Relaxed structures: amorphous SiO2/HfO2 with an oxide layer of 75% Ce and 25% Nd

Each slab has the added oxide between SiO2 below and HfO2 above. Learned potentials melted, quenched and relaxed it. DFT then relaxed only its middle, for up to 12 steps.

A slab (Ce6Hf24Nd2O111Si24), relaxed in r2SCAN:
167
Lattice="10.5 0 0 0 10.5 0 0 0 30" pbc="T T F"
O 3.967 4.629 5.365
O 3.258 1.998 5.6
O 1.226 3.705 5.656
O 4.621 7.228 5.698
Si 2.859 3.557 5.96
O 6.643 5.344 6.028
Si 5.016 5.669 6.112
O 9.648 1.973 6.428
O 9.304 4.615 6.408
O 6.356 9.007 6.362
O 3.869 9.921 6.417
O 8.404 7.239 6.466
Si 10.417 3.417 6.639
Si 4.815 8.59 6.632
O 8.76 9.915 6.589
Si 3.644 0.997 6.847
Si 8.084 5.656 6.793
Si 7.81 8.662 6.994
Si 8.967 0.831 7.377
O 5.014 1.647 7.436
O 2.965 3.715 7.571
O 4.716 5.544 7.69
O 7.546 1.38 7.935
O 2.458 1.23 7.989
O 0.539 3.223 8.158
O 4.599 8.04 8.161
O 2.336 6.853 8.345
O 8.011 5.58 8.421
Si 2.073 2.758 8.524
Si 6.07 1.26 8.583
Si 3.93 6.607 8.588
O 7.625 8.585 8.627
O 9.85 0.458 8.672
O 5.637 10.237 8.951
O 10.43 6.488 9.145
O 0.984 8.976 9.237
Si 1.283 7.375 9.514
Si 9.085 5.719 9.605
O 5.65 2.288 9.761
Si 7.005 9.383 9.845
Si 10.165 9.929 9.856
O 2.746 2.85 9.973
O 9.347 4.186 10.111
O 4.287 6.323 10.156
O 8.555 9.739 10.385
Si 4.244 2.51 10.639
O 8.441 6.527 10.87
O 1.95 7.473 10.965
O 6.2 8.829 11.103
O 0.197 0.046 11.276
O 4.595 3.929 11.33
Nd 3.879 9.422 11.302
O 4.066 1.138 11.446
Si 9.347 3.458 11.544
O 8.822 1.942 11.613
Si 4.425 5.511 11.579
O 0.325 3.537 12.166
Si 8.956 6.045 12.339
Si 9.631 0.695 12.382
O 5.763 6.036 12.373
O 0.008 6.219 12.444
O 8.438 4.461 12.506
O 3.255 5.786 12.664
O 8.511 10.211 12.982
O 2.683 8.904 13.144
O 2.426 2.925 13.343
Ce 7.042 8.571 13.431
O 0.099 1.388 13.524
O 8.178 6.739 13.542
Ce 1.699 6.976 13.473
O 5.208 9.574 13.478
Si 0.824 2.862 13.556
O 5.127 3.163 13.874
Ce 6.484 4.947 14.102
Si 3.637 2.723 14.363
O 3.725 1.141 14.639
Nd 6.117 1.09 14.664
O 0.549 3.664 14.941
Hf 3.437 9.56 14.901
O 7.807 2.723 15.083
O 6.199 6.926 15.176
O 0.317 7.005 15.288
O 7.593 9.907 15.345
O 3.217 7.641 15.576
O 1.561 9.814 15.583
O 3.402 3.534 15.78
O 6.121 4.526 16.131
O 5.013 9.998 16.097
Hf 1.488 3.524 16.749
O 8.304 7.827 16.697
Si 8.204 9.432 16.736
Si 0.835 0.006 16.806
O 1.021 1.592 16.765
O 5.576 1.905 16.938
O 8.357 5.308 16.877
Ce 8.225 3.096 17.009
O 9.655 10.217 17.011
O 1.786 5.589 17.101
Hf 6.715 6.447 17.088
Ce 10.19 6.524 17.145
Hf 3.2 7.014 17.448
Hf 4.81 3.756 17.485
O 4.714 5.828 17.723
O 10.292 3.745 17.839
Hf 5.177 0.207 17.941
O 7.163 9.79 17.965
O 4.105 8.808 18.139
O 1.383 9.939 18.231
O 2.976 3.336 18.305
O 6.601 3.681 18.52
O 6.737 7.278 18.928
O 9.976 8.143 18.923
O 8.752 1.937 19.166
O 3.572 0.74 19.261
O 2.182 7.379 19.256
Ce 10.066 0.062 19.588
O 10.233 5.599 19.571
O 6.246 0.711 19.693
Hf 3.003 9.303 19.747
O 0.893 1.699 19.915
Hf 10.154 3.539 19.917
Hf 6.692 8.896 19.962
Hf 2.911 2.538 20.165
Hf 6.78 2.562 20.2
Hf 0.404 7.256 20.307
O 4.823 3.29 20.474
O 8.329 3.874 20.739
O 1.522 3.973 20.701
O 4.812 9.119 20.679
O 1.197 9.3 20.734
O 8.44 9.438 20.706
O 3.127 2.66 22.32
O 6.624 2.662 22.318
O 10.123 2.66 22.315
O 3.127 7.91 22.319
O 6.62 7.911 22.32
O 10.125 7.909 22.316
O 3.128 5.187 22.511
O 6.622 5.188 22.513
O 10.127 5.185 22.511
O 3.127 10.437 22.512
O 6.623 10.439 22.51
O 10.125 10.437 22.511
Hf 1.377 4.071 22.799
Hf 4.875 4.07 22.803
Hf 8.374 4.072 22.8
Hf 1.375 9.323 22.797
Hf 4.875 9.32 22.801
Hf 8.374 9.322 22.8
Hf 3.127 1.406 23.903
Hf 6.626 1.408 23.902
Hf 10.126 1.41 23.9
Hf 3.127 6.657 23.902
Hf 6.624 6.656 23.904
Hf 10.126 6.657 23.899
O 1.378 0.261 24.324
O 4.876 0.258 24.329
O 8.374 0.259 24.326
O 1.371 2.703 24.273
O 4.879 2.701 24.278
O 8.377 2.701 24.275
O 1.378 5.509 24.326
O 4.873 5.507 24.334
O 8.374 5.507 24.326
O 4.875 7.95 24.276
O 8.377 7.948 24.27
O 1.372 7.951 24.269

A slab (Ce6Hf24Nd2O111Si24), relaxed in r2SCAN:
167
Lattice="10.5 0 0 0 10.5 0 0 0 30" pbc="T T F"
O 2.502 4.258 5.459
O 5.231 5.897 5.681
O 10.445 3.09 5.878
Si 3.899 4.96 6.109
O 7.493 2.953 6.303
O 7.966 6.501 6.338
O 4.702 3.563 6.436
Si 1.437 3.488 6.472
Si 9.06 3.06 6.818
Si 6.396 6.218 6.825
O 0.376 6.528 6.851
O 2.119 2.193 7.136
O 3.147 6.063 7.081
Si 6.14 3.351 7.186
Si 9.309 6.097 7.221
O 9.16 4.525 7.462
O 5.918 7.503 7.681
O 1.319 4.409 7.832
O 6.425 4.864 7.762
Si 1.668 5.991 7.772
O 9.197 1.808 7.851
O 5.834 2.175 8.255
O 5.696 10.062 8.42
O 3.481 0.656 8.501
Si 2.323 1.757 8.689
O 9.209 6.753 8.669
Si 6.169 8.598 8.841
Si 5.029 0.92 8.92
O 7.749 8.847 9.032
O 0.892 1.212 9.21
Si 9.854 1.72 9.334
O 1.892 6.64 9.251
O 2.863 3.219 9.434
O 4.506 5.34 9.787
Si 8.396 7.559 9.777
Si 2.965 4.824 9.932
O 5.096 8.204 9.967
O 9.218 0.469 10.219
O 9.709 3.058 10.249
O 7.146 6.603 10.268
O 5.081 0.968 10.554
Si 5.751 5.801 10.76
O 9.266 8.277 10.978
O 6.409 4.434 11.308
Si 9.586 9.87 11.358
O 2.678 1.197 11.533
O 2.504 4.772 11.456
Si 5.086 8.325 11.573
Si 4.165 0.544 11.83
O 0.672 10.016 11.799
Si 9.845 3.274 11.865
O 5.056 6.719 11.96
O 3.911 9.384 11.966
O 6.492 8.864 12.102
O 0.052 4.657 12.253
Si 1.378 0.882 12.443
O 0.221 2.036 12.467
O 8.377 3.189 12.6
Si 1.503 5.341 12.607
Si 7.155 4.317 12.746
O 1.499 6.905 12.666
O 8.842 10.1 12.779
O 4.742 1.022 13.234
O 7.75 5.712 13.25
Ce 7.8 7.883 13.512
O 5.987 3.806 13.721
O 1.802 0.534 13.946
Nd 1.379 8.651 14.04
O 2.019 4.706 14.068
O 9.645 7.779 14.414
Ce 8.428 0.818 14.633
O 6.876 9.768 14.68
Si 5.287 4.061 15.144
O 4.393 5.48 15.129
Ce 4.154 0.664 15.302
Si 2.762 5.467 15.313
O 7.409 2.319 15.408
O 4.323 2.847 15.528
O 3.399 9.133 15.522
O 2.083 6.905 15.576
O 6.962 7.619 15.852
O 9.981 4.436 16.155
O 6.434 4.49 16.247
O 0.682 8.978 16.323
Si 6.961 9.248 16.362
O 8.505 9.87 16.429
O 9.715 1.826 16.477
Ce 1.169 2.871 16.642
Nd 9.899 6.873 16.583
O 2.517 4.67 16.705
O 5.934 0.044 16.762
O 2.533 0.974 16.789
Hf 8.293 3.583 16.756
Hf 2.424 8.397 17.133
Ce 5.956 6.365 17.527
O 8.136 5.539 17.814
O 6.717 8.653 18.016
O 3.909 7.029 18.08
Ce 9.922 10.419 18.08
O 1.172 6.846 18.166
O 9.381 8.3 18.408
O 0.963 1.56 18.512
O 4.058 9.471 18.483
O 4.45 1.6 18.57
O 1.06 4.051 18.595
O 8.068 3.116 18.681
O 4.521 4.545 18.715
Hf 5.868 0.099 18.832
Hf 2.639 5.382 18.834
O 1.373 9.379 18.754
Hf 2.713 0.533 18.955
O 7.915 0.177 19.18
O 6.673 6.703 19.7
Hf 8.074 5.149 19.829
Hf 7.947 8.394 19.927
Hf 0.562 7.827 20.028
Hf 4.566 3.018 20.086
Hf 0.855 2.818 20.194
Hf 4.128 8.179 20.154
O 9.343 6.697 20.284
O 2.519 6.956 20.297
O 9.896 1.426 20.393
O 6.074 1.513 20.383
O 2.706 1.854 20.409
Hf 8.037 2.044 20.386
O 6.019 9.248 20.501
O 6.433 4.112 20.624
O 2.72 4.288 20.597
O 9.733 9.281 20.647
O 9.588 4.031 20.652
O 2.924 9.624 20.676
O 0.949 2.968 22.26
O 4.446 2.968 22.26
O 7.948 2.97 22.259
O 0.95 8.218 22.262
O 4.448 8.218 22.263
O 7.951 8.219 22.262
O 0.953 0.244 22.456
O 4.452 0.244 22.456
O 7.953 0.245 22.453
O 0.955 5.495 22.456
O 4.453 5.494 22.456
O 7.954 5.496 22.454
Hf 2.703 4.38 22.746
Hf 6.203 4.381 22.743
Hf 9.703 4.382 22.744
Hf 2.702 9.63 22.747
Hf 6.202 9.632 22.745
Hf 9.702 9.631 22.746
Hf 0.953 1.717 23.844
Hf 4.453 1.717 23.844
Hf 7.954 1.717 23.842
Hf 0.955 6.966 23.846
Hf 4.455 6.964 23.846
Hf 7.955 6.966 23.845
O 2.699 3.01 24.219
O 6.2 3.011 24.215
O 9.7 3.011 24.215
O 2.7 8.259 24.221
O 6.201 8.26 24.218
O 9.703 8.261 24.219
O 2.704 0.568 24.27
O 6.205 0.569 24.269
O 9.703 0.569 24.269
O 2.706 5.818 24.271
O 6.206 5.819 24.27
O 9.704 5.819 24.269

A slab (Ce6Hf24Nd2O111Si24), relaxed in r2SCAN:
167
Lattice="10.5 0 0 0 10.5 0 0 0 29" pbc="T T F"
O 4.016 4.548 5.099
O 1.372 5.433 5.218
O 9.2 5.596 5.171
O 5.059 8.904 5.18
O 6.581 5.103 5.305
O 3.246 7.139 5.278
O 7.426 7.683 5.344
O 7.062 10.428 5.417
O 5.934 2.507 5.463
O 8.515 2.015 5.566
O 2.529 9.743 5.557
O 0.161 3.307 5.739
Si 2.9 5.617 5.686
Si 5.436 4.038 5.77
Si 7.759 6.128 5.753
Si 6.535 8.962 5.846
O 0.315 0.647 5.869
Si 0.003 4.905 5.892
Si 3.629 8.592 5.85
Si 7.073 1.446 5.996
Si 9.963 1.967 6.269
Si 1.467 10.311 6.642
O 2.956 5.472 7.312
O 5.168 4.098 7.386
O 7.894 6.068 7.364
O 0.84 8.974 7.36
O 10.377 5.223 7.491
O 3.792 8.636 7.486
O 6.391 8.9 7.485
O 7.075 1.338 7.615
O 2.117 0.875 7.715
O 5.305 6.587 7.845
O 9.82 1.981 7.889
Si 4.356 5.309 8.11
O 4.625 1.343 8.194
Si 5.158 8.145 8.227
Si 9.157 5.873 8.344
Si 6.084 1.652 8.847
O 9.68 7.362 8.817
Si 10.401 8.832 8.762
O 9.352 10.109 8.827
Si 3.2 1.06 8.87
Si 9.653 1.179 9.278
O 6.434 3.131 9.477
O 8.655 4.792 9.451
O 4.111 4.89 9.65
O 3.23 10.161 9.656
O 2.937 2.349 9.814
O 5.059 8.363 9.796
O 6.217 0.606 10.069
O 8.649 2.139 10.135
Si 7.849 3.565 10.179
O 0.748 8.95 10.171
O 0.41 1.013 10.299
Si 3.22 3.783 10.519
Si 3.85 9.055 10.65
O 1.848 4.563 10.807
Si 0.83 10.245 11.24
O 3.023 7.882 11.359
Si 6.125 0.17 11.621
O 7.539 4.16 11.687
O 4.157 3.474 11.819
O 2.246 0.012 11.946
O 9.847 6.126 11.876
O 7.218 9.538 11.873
O 4.633 9.896 11.851
Ce 1.378 6.257 11.991
O 10.264 9.931 12.435
O 5.519 7.281 12.478
O 5.748 1.385 12.62
Ce 5.419 5.227 12.662
O 1.927 2.462 12.779
O 9.663 2.873 12.802
Hf 3.599 1.358 12.874
Hf 8.941 4.849 13.111
O 1.274 7.971 13.415
Hf 7.27 8.251 13.4
Si 0.644 3.002 13.536
O 3.407 5.948 13.484
O 7.396 6.089 13.7
Ce 3.641 8.223 13.725
O 0.627 4.646 13.789
Si 0.012 8.973 13.763
O 9.192 8.068 13.968
O 7.555 10.169 14.347
O 3.298 10.429 14.407
Ce 8.484 1.863 14.63
O 3.75 2.392 14.709
O 5.362 4.378 14.823
O 0.433 2.086 14.871
O 8.321 3.925 14.886
O 5.889 8.207 14.924
O 0.448 9.893 15.007
Si 5.077 2.877 15.521
O 6.3 1.846 15.608
O 2.873 7.573 15.601
Hf 1.853 0.616 15.703
Nd 2.979 5.073 15.852
Nd 6.676 5.981 16.235
Ce 6.834 9.877 16.265
O 8.774 0.706 16.395
O 1.971 2.115 17.041
O 4.544 3.405 16.98
O 4.483 6.304 17.126
O 7.756 7.914 17.103
O 2.262 9.87 17.285
Hf 3.514 8.055 17.437
O 5.13 9.239 17.544
O 1.677 4.749 17.933
O 9.116 2.844 17.982
O 6.791 4.658 18.069
O 9.999 9.52 18.102
Hf 9.175 0.887 18.3
O 1.874 7.481 18.432
O 7.48 10.389 18.59
O 5.195 1.305 18.816
Hf 1.625 2.84 18.779
Hf 5.259 3.239 18.892
O 9.198 6.165 18.864
Hf 8.589 8.193 18.878
Hf 1.36 9.577 19.139
O 0.65 1.017 19.206
Hf 8.448 4.234 19.174
Hf 5.453 9.955 19.411
Ce 0.883 5.984 19.522
O 3.507 9.057 19.638
O 3.379 3.229 19.733
O 0.033 3.783 19.844
O 7.002 3.054 19.939
O 6.838 8.398 19.889
O 0.006 8.181 19.975
O 1.687 4.635 21.497
O 5.189 4.636 21.497
O 8.687 4.635 21.496
O 1.686 9.887 21.509
O 5.189 9.886 21.506
O 8.685 9.886 21.511
O 1.687 2.106 21.696
O 5.184 2.107 21.697
O 8.685 2.107 21.698
O 1.687 7.361 21.701
O 5.185 7.359 21.7
O 8.687 7.36 21.701
Hf 3.436 3.22 21.98
Hf 6.935 3.222 21.979
Hf 10.437 3.221 21.978
Hf 3.437 8.473 21.991
Hf 6.936 8.474 21.992
Hf 10.437 8.474 21.993
Hf 1.686 0.637 23.091
Hf 5.186 0.635 23.09
Hf 8.685 0.639 23.092
Hf 1.686 5.882 23.083
Hf 5.185 5.882 23.083
Hf 8.685 5.881 23.083
O 3.434 1.781 23.511
O 6.934 1.783 23.509
O 10.436 1.783 23.508
O 3.437 4.586 23.453
O 6.939 4.587 23.453
O 10.436 4.586 23.453
O 3.435 7.027 23.513
O 6.934 7.027 23.512
O 10.436 7.027 23.512
O 3.44 9.839 23.465
O 6.934 9.84 23.468
O 10.437 9.841 23.468

A slab (Ce6Hf24Nd2O111Si24), relaxed in r2SCAN:
167
Lattice="10.5 0 0 0 10.5 0 0 0 30" pbc="T T F"
O 4.233 2.712 5.448
O 6.726 3.791 5.378
O 1.91 1.123 5.837
O 9.252 4.657 5.874
O 4.84 5.424 6.042
Si 5.255 3.833 6.063
O 0.233 6.815 6.191
O 0.331 9.541 6.213
Si 3.357 1.663 6.364
Si 7.985 3.82 6.406
O 4.16 0.255 6.592
O 8.288 2.269 6.724
O 8.543 8.26 6.667
Si 10.364 5.351 6.83
Si 10.164 8.204 6.826
Si 1.011 0.326 6.939
O 1.026 4.237 6.972
O 6.202 9.382 7.066
O 4.175 7.852 7.198
Si 4.406 6.244 7.408
Si 4.647 9.438 7.445
O 10.489 1.35 7.644
O 2.946 2.609 7.645
O 5.408 3.419 7.66
Si 7.622 9.087 7.72
O 7.623 4.59 7.796
O 3.037 5.492 7.798
Si 8.918 1.454 7.963
Si 2.288 4.052 7.973
O 8.337 10.475 8.056
O 1.908 10.267 8.163
O 9.9 5.67 8.362
O 10.433 8.205 8.44
Si 6.268 4.406 8.649
O 5.475 5.844 8.616
O 4.267 9.809 8.986
O 7.386 8.302 9.105
O 8.599 2.178 9.36
Si 10.288 6.881 9.368
O 1.969 3.815 9.541
Si 2.807 10.325 9.507
O 2.939 1.319 10.062
O 6.71 3.833 10.094
O 9.006 7.013 10.38
O 0.909 6.525 10.479
Si 7.601 2.539 10.562
Si 2.752 2.825 10.573
Si 7.82 8.112 10.636
O 2.178 9.372 10.642
O 6.754 1.222 10.892
O 4.166 3.501 10.971
O 8.178 9.546 11.334
O 6.787 7.311 11.552
O 1.843 2.744 11.91
O 8.345 3.076 11.938
Si 7.101 0.081 12.025
Si 0.793 6.579 12.13
Si 1.995 9.219 12.267
Si 4.633 3.857 12.535
O 5.662 5.086 12.548
Nd 7.893 5.469 12.547
O 2.046 7.554 12.523
O 5.809 9.791 12.487
O 0.849 5.053 12.736
O 9.929 7.192 12.739
O 0.721 9.973 12.876
Nd 4.953 7.613 12.966
O 3.316 9.664 13.034
Si 1.91 3.838 13.103
O 3.315 4.607 13.183
O 7.599 0.988 13.305
O 4.876 2.458 13.29
Si 8.243 2.453 13.568
O 9.702 2.335 14.209
Ce 4.63 0.45 14.315
O 7.403 3.606 14.322
O 1.534 3.05 14.443
O 9.245 5.433 14.532
O 7.151 6.734 14.461
Hf 9.372 7.68 14.693
Ce 0.9 0.583 14.8
O 5.057 8.705 14.848
O 8.213 9.207 14.864
Hf 10.479 4.103 15.293
O 0.571 8.474 15.369
O 2.946 0.604 15.755
O 1.134 5.597 15.784
Ce 7.419 5.295 16.104
O 5.692 0.31 16.192
Ce 6.628 8.757 16.275
O 10.207 0.516 16.466
O 8.959 7.077 16.621
O 9.227 3.949 16.78
Hf 1.152 7.239 16.856
O 5.928 6.753 17.01
O 2.994 7.695 17.115
Ce 4.216 0.58 17.982
O 5.686 1.889 18.344
O 0.263 8.681 18.346
O 7.966 8.962 18.309
O 0.236 5.878 18.408
Hf 4.295 6.942 18.415
O 5.216 8.97 18.376
Ce 9.422 0.327 18.481
O 8.221 2.08 18.515
O 8.05 5.462 18.501
O 0.325 2.268 18.572
O 5.212 4.957 18.604
O 3.283 2.59 18.665
O 2.942 5.284 18.657
Hf 9.292 3.748 18.846
Hf 9.13 7.254 18.796
Si 3.881 4.006 19.342
O 2.459 0.173 19.469
O 2.563 7.452 19.856
Hf 6.716 1.908 20.027
Hf 1.638 2.065 19.998
Hf 6.639 5.43 20.047
Hf 6.549 9.056 19.975
Hf 1.438 5.633 20.05
Hf 1.379 9.022 20.052
O 7.805 0.18 20.17
O 7.711 7.272 20.237
O 7.758 3.737 20.31
O 5.219 7.137 20.327
O 0.112 0.257 20.439
O 5.272 0.268 20.432
O 5.119 3.653 20.505
O 2.601 3.887 20.528
O 0.038 3.977 20.453
O 10.476 7.31 20.508
O 1.146 2.029 22.127
O 6.396 2.032 22.126
O 1.144 5.52 22.128
O 6.395 5.522 22.128
O 1.142 9.02 22.124
O 6.392 9.025 22.122
O 3.869 2.022 22.326
O 9.117 2.023 22.32
O 3.866 5.52 22.327
O 9.117 5.522 22.324
O 3.864 9.018 22.32
O 9.116 9.024 22.314
Hf 4.978 0.27 22.608
Hf 10.23 0.273 22.606
Hf 4.983 3.772 22.614
Hf 10.233 3.773 22.61
Hf 4.978 7.27 22.61
Hf 10.229 7.272 22.607
Hf 2.394 2.019 23.713
Hf 7.644 2.022 23.71
Hf 2.393 5.517 23.715
Hf 7.644 5.522 23.713
Hf 2.392 9.016 23.711
Hf 7.643 9.022 23.706
O 1.096 0.274 24.08
O 3.537 0.264 24.133
O 6.347 0.276 24.079
O 8.789 0.27 24.131
O 1.099 3.772 24.088
O 3.542 3.768 24.14
O 6.35 3.775 24.089
O 8.792 3.771 24.134
O 1.096 7.269 24.083
O 3.537 7.269 24.138
O 6.348 7.277 24.081
O 8.789 7.276 24.132

A slab (Ce6Hf24Nd2O111Si24), relaxed in r2SCAN:
167
Lattice="10.5 0 0 0 10.5 0 0 0 30" pbc="T T F"
O 2.177 1.953 5.201
O 4.917 3.121 5.463
O 10.025 1.533 5.619
O 7.594 2.522 5.715
O 1.139 9.95 5.721
O 7.888 10.375 5.848
Si 1.027 1.058 5.979
Si 3.613 2.255 5.974
O 4.228 0.771 6.148
O 7.317 7.693 6.245
Si 8.544 1.323 6.264
Si 6.32 3.353 6.3
O 6.665 4.953 6.308
O 0.892 7.412 6.46
O 9.104 5.886 6.581
O 3.289 8.769 6.599
O 0.946 4.78 6.802
Si 1.653 8.799 6.768
Si 7.343 9.203 6.848
Si 7.544 6.204 6.888
Si 0.102 6.146 7.11
Si 4.272 9.977 7.118
O 5.803 9.532 7.24
O 3.107 3.1 7.274
O 1.308 1.248 7.585
O 6.145 2.661 7.779
Si 2.081 4.221 7.809
O 8.712 1.345 7.908
O 8.376 9.32 8.128
O 3.034 5.487 8.165
O 1.35 9.315 8.31
O 3.615 0.023 8.503
O 7.179 6.339 8.467
Si 2.012 0.276 8.696
O 10.498 6.438 8.689
Si 8.544 0.18 9.032
O 5.207 4.513 9.175
Si 6.031 3.128 9.315
O 1.509 3.878 9.325
Si 4.083 5.61 9.34
O 4.797 7.05 9.368
Si 6.389 6.882 9.78
O 7.481 3.414 9.9
O 7.206 0.326 9.964
O 9.782 10.391 10.029
O 1.935 0.87 10.198
O 5.133 2.17 10.25
Si 10.047 6.337 10.207
O 6.939 8.303 10.299
O 8.891 5.286 10.371
O 9.683 7.794 10.741
Si 1.784 4.575 10.775
O 3.328 5.215 10.774
Si 6.415 9.71 10.868
O 0.852 5.882 11.091
O 6.331 5.961 11.104
O 4.852 9.811 11.13
Si 10.098 9.274 11.18
Si 8.199 4.058 11.282
O 9.365 2.895 11.506
O 1.181 9.329 11.571
Si 1.771 0.347 11.736
O 1.409 3.613 11.997
O 6.779 3.513 12.245
Ce 5.044 1.633 12.274
Hf 5.241 4.933 12.419
O 0.636 1.212 12.476
Si 0.108 2.72 12.521
O 9.273 9.546 12.506
O 6.788 10.037 12.47
O 4.065 3.383 12.604
O 3.089 0.366 12.661
O 8.591 4.98 12.758
Nd 4.226 8.85 13.347
O 4.17 6.467 13.373
Si 8.122 10.166 13.435
O 8.295 1.214 13.766
Ce 10.267 5.687 13.922
O 10.253 3.313 13.985
O 5.847 2.137 14.425
Ce 7.815 3.24 14.439
O 5.953 5.043 14.351
O 7.953 9.206 14.694
Si 4.874 6.15 14.874
O 0.204 7.481 15.05
O 5.015 10.125 15.116
O 0.423 10.361 15.141
O 3.038 2.036 15.271
O 5.498 7.561 15.332
O 1.33 5.153 15.441
O 8.725 5.33 15.379
O 3.011 8.421 15.475
O 3.82 5.549 15.928
Hf 4.919 1.414 16.02
Hf 2.658 3.811 16.217
Hf 1.645 0.792 16.287
Ce 9.395 9.372 16.332
Ce 1.769 7.118 16.471
O 7.38 3.405 16.639
O 8.599 0.62 16.835
Hf 4.802 8.881 16.793
O 1.188 2.623 17.123
O 3.421 0.212 17.206
O 4.439 3.118 17.153
Ce 8.02 5.45 17.341
O 5.749 0.334 17.667
O 9.732 7.08 17.724
O 0.755 10.148 17.675
O 6.363 7.928 17.813
O 3.321 7.838 18.02
O 2.489 4.686 18.134
O 9.449 4.176 18.31
Nd 7.926 1.962 18.397
O 6.026 5.263 18.569
Hf 0.763 3.721 18.91
Hf 4.429 4.081 18.904
Hf 4.309 0.626 19.194
O 5.767 2.365 19.439
O 9.255 9.349 19.448
O 10.063 1.928 19.499
O 2.932 2.376 19.456
Hf 6.041 7.174 19.584
Hf 0.474 10.367 19.6
Hf 9.779 7.404 19.711
O 2.612 10.163 19.703
O 4.89 9.027 19.874
O 0.62 5.725 20.014
O 7.926 6.454 20.041
Hf 3.01 8.176 19.999
O 4.263 6.211 20.109
O 1.002 8.404 20.119
O 7.941 3.676 20.934
O 0.938 3.521 21.029
O 4.43 3.728 21.017
O 0.96 1.021 21.309
O 4.444 1.141 21.282
O 7.902 1.229 21.281
Hf 2.711 2.588 21.506
Hf 6.231 2.623 21.491
Hf 9.6 2.568 21.513
O 2.659 7.043 21.869
O 6.161 7.042 21.864
O 9.674 7.039 21.868
Hf 0.931 5.505 22.068
Hf 4.431 5.508 22.066
Hf 7.936 5.506 22.066
O 2.664 9.613 22.546
O 6.17 9.615 22.534
O 9.664 9.609 22.549
O 2.68 4.52 22.565
O 6.181 4.522 22.563
O 9.68 4.516 22.573
Hf 0.91 0.212 23.093
Hf 4.411 0.214 23.083
Hf 7.912 0.214 23.095
O 2.67 1.55 23.248
O 6.168 1.55 23.25
O 9.671 1.546 23.266
Hf 2.667 7.945 23.675
Hf 9.67 7.942 23.676
Hf 6.168 7.95 23.67
O 0.921 6.691 23.813
O 4.42 6.695 23.807
O 7.921 6.697 23.804
O 0.916 9.132 24.395
O 4.423 9.136 24.386
O 7.91 9.135 24.395
